Relaxed structures: Fm-3m Pt(110) on Fm-3m Co2FeAl(100)

3 cells of Pt(110) on 2 of Co2FeAl(100), with [001] along [011]; the film is strained by +1.4% and −4.4% in the plane and +2.1% along its normal. The learned potential PET-MAD placed the film on the substrate, for up to three pairs of terminations. DFT then relaxed up to 6 Å on each side of the interface, with the rest of the substrate held and the rest of the film rigid, and the same atoms of each slab alone.

The interface (10 Al, 20 Co, 10 Fe and 27 Pt atoms), relaxed in r2SCAN+rVV10:
67
Lattice="3.9907 0 0 0 7.9814 0 0 0 40.32" pbc="T T F"
Co 1.995 0 7.251
Co 0 1.995 7.251
Co 1.995 3.991 7.251
Co 0 5.986 7.251
Fe 0 0 8.662
Al 1.995 1.995 8.662
Fe 0 3.991 8.662
Al 1.995 5.986 8.662
Co 1.995 0 10.073
Co 0 1.995 10.073
Co 1.995 3.991 10.073
Co 0 5.986 10.073
Al 0 0 11.484
Fe 1.995 1.995 11.484
Al 0 3.991 11.484
Fe 1.995 5.986 11.484
Co 1.995 0 12.895
Co 0 1.995 12.895
Co 1.995 3.991 12.895
Co 0 5.986 12.895
Fe 0 0 14.306
Al 1.995 1.995 14.306
Fe 0 3.991 14.306
Al 1.995 5.986 14.306
Co 1.995 0 15.733
Co 0 1.996 15.733
Co 1.995 3.991 15.73
Co 0 5.985 15.733
Al 0 0 17.129
Fe 1.995 1.996 17.138
Al 0 3.991 17.131
Fe 1.995 5.986 17.138
Co 1.995 0 18.581
Co 3.99 2.01 18.603
Co 1.995 3.991 18.591
Co 3.99 5.971 18.603
Fe 3.99 0 19.89
Fe 3.99 3.991 19.988
Al 1.995 2.065 20.058
Al 1.995 5.917 20.06
Pt 1.995 0.001 21.397
Pt 3.99 2.021 21.647
Pt 3.99 5.96 21.649
Pt 1.995 3.99 21.752
Pt 1.995 1.563 23.502
Pt 1.995 6.427 23.504
Pt 3.99 0.003 24.642
Pt 3.99 2.724 24.701
Pt 3.99 5.261 24.697
Pt 1.995 3.994 26.025
Pt 1.995 1.327 26.159
Pt 1.995 6.66 26.159
Pt 3.99 0.003 27.539
Pt 3.99 2.663 27.539
Pt 3.99 5.324 27.539
Pt 1.994 1.331 28.935
Pt 1.994 3.992 28.935
Pt 1.994 6.652 28.935
Pt 3.99 2.66 30.346
Pt 3.99 5.32 30.346
Pt 3.99 7.98 30.346
Pt 1.997 1.325 31.855
Pt 1.997 3.985 31.855
Pt 1.997 6.646 31.855
Pt 0.003 2.653 33.068
Pt 0.003 5.314 33.068
Pt 0.003 7.974 33.068

The slab of Fm-3m Co2FeAl(100) alone (10 Al, 20 Co and 10 Fe atoms), relaxed in r2SCAN+rVV10:
40
Lattice="3.9907 0 0 0 7.9814 0 0 0 25.92" pbc="T T F"
Co 1.995 0 6.611
Co 0 1.995 6.611
Co 1.995 3.991 6.611
Co 0 5.986 6.611
Fe 0 0 8.022
Al 1.995 1.995 8.022
Fe 0 3.991 8.022
Al 1.995 5.986 8.022
Co 1.995 0 9.433
Co 0 1.995 9.433
Co 1.995 3.991 9.433
Co 0 5.986 9.433
Al 0 0 10.844
Fe 1.995 1.995 10.844
Al 0 3.991 10.844
Fe 1.995 5.986 10.844
Co 1.995 0 12.255
Co 0 1.995 12.255
Co 1.995 3.991 12.255
Co 0 5.986 12.255
Fe 0 0 13.666
Al 1.995 1.995 13.666
Fe 0 3.991 13.666
Al 1.995 5.986 13.666
Co 1.995 0 15.102
Co 0 1.995 15.102
Co 1.995 3.991 15.102
Co 0 5.986 15.102
Al 0 0 16.49
Fe 1.995 1.995 16.483
Al 0 3.99 16.49
Fe 1.995 5.986 16.483
Co 1.995 0 17.984
Co 0 1.995 17.984
Co 1.995 3.991 17.984
Co 0 5.986 17.984
Fe 0 0 19.247
Fe 0 3.99 19.247
Al 1.995 1.996 19.347
Al 1.995 5.986 19.347

The strained slab of Fm-3m Pt(110) alone (27 Pt atoms), relaxed in r2SCAN+rVV10:
27
Lattice="3.9907 0 0 0 7.9814 0 0 0 25.6" pbc="T T F"
Pt 0.002 0.003 7.304
Pt 0.002 2.664 7.304
Pt 0.002 5.324 7.304
Pt 1.997 1.334 8.508
Pt 1.997 3.995 8.508
Pt 1.997 6.655 8.508
Pt 0.001 0.006 10.023
Pt 0.001 2.667 10.023
Pt 0.001 5.327 10.023
Pt 1.996 1.338 11.406
Pt 1.996 3.998 11.406
Pt 1.996 6.659 11.406
Pt 0 0.009 12.807
Pt 0 2.669 12.807
Pt 0 5.329 12.807
Pt 1.995 1.337 14.203
Pt 1.995 3.997 14.203
Pt 1.995 6.658 14.203
Pt 0 0.005 15.613
Pt 0 2.665 15.613
Pt 0 5.325 15.613
Pt 1.998 1.33 17.122
Pt 1.998 3.991 17.122
Pt 1.998 6.651 17.122
Pt 0.004 2.659 18.336
Pt 0.004 5.319 18.336
Pt 0.004 7.98 18.336
